Relaxed point defects in Y3AgGa3 (C2/m)

Each is one defect in a periodic cell, named by the atoms that it adds and removes. Nearby atoms may have rearranged, and its site needn't be the most stable one. Unless it was free, the lattice is the bulk crystal's, which may come from another functional.

One Ga vacancy (Ag10Ga29Y30, net moment 3.7 μB), relaxed in r2SCAN:
69
Lattice="-4.8889 0 13.4095 15.6483 0 -13.4346 21.0279 11.0069 -13.4471" pbc="T T T"
Y 29.866 8.76 -21.784
Ga 27.761 6.656 -20.776
Ag 25.687 6.617 -18.744
Y 27.87 8.846 -18.585
Ga 21.848 4.389 -16.514
Y 24.929 8.798 -16.449
Ga 20.221 4.403 -14.456
Y 22.517 6.609 -14.475
Ga 25.601 6.604 -14.469
Y 27.897 8.801 -14.474
Ga 16.455 2.177 -12.435
Y 19.546 6.612 -12.423
Ga 21.834 8.83 -12.447
Y 24.913 8.798 -12.426
Y 22.519 6.642 -10.458
Y 17.132 8.782 -10.46
Ga 14.834 2.17 -10.385
Y 17.139 4.365 -10.446
Ga 20.229 4.425 -10.386
Ga 20.213 8.837 -10.397
Y 14.194 4.376 -8.332
Y 19.574 6.631 -8.344
Ag 16.396 6.557 -8.155
Ag 10.932 0 -8.117
Ag 16.366 2.087 -8.091
Ag 21.745 8.92 -8.104
Ga 12.07 2.209 -7.353
Ga 17.493 4.351 -7.354
Ga 17.45 8.798 -7.365
Ga 8.879 0 -6.186
Ga 14.303 2.192 -6.125
Ga 14.331 6.599 -6.116
Ga 19.683 8.815 -6.138
Ag 10.03 2.186 -5.322
Ag 15.418 4.39 -5.322
Ag 15.41 8.821 -5.335
Y 12.236 0 -5.107
Y 12.228 4.412 -5.128
Y 17.608 6.595 -5.141
Ga 6.193 0 -3.061
Y 9.257 0 -3.065
Ga 11.559 2.197 -3.097
Ga 11.579 6.618 -3.092
Ga 16.939 8.81 -3.109
Y 14.66 2.209 -3.027
Y 9.281 4.401 -3.024
Y 14.661 6.606 -3.037
Y 12.249 4.398 -1.053
Ga 15.327 8.814 -1.054
Y 1.488 0 -1.033
Ga 4.564 0 -1.019
Y 6.869 2.206 -1.027
Ga 9.947 2.193 -1.041
Ga 6.173 0 1.006
Y 9.265 0 0.972
Y 3.885 2.209 1.021
Ga 6.191 4.422 0.992
Y 9.277 4.395 0.999
Ga 11.571 6.585 0.979
Y 1.47 0 3.048
Y 6.863 2.224 2.962
Ga 9.96 6.582 3.036
Ga 4.561 0 3.053
Y -1.576 0 5.061
Y 3.949 2.247 5.072
Ag 6.127 4.45 5.267
Ga 4.062 4.408 7.306
Ag -0.285 0 8.148
Y 1.953 2.16 8.271
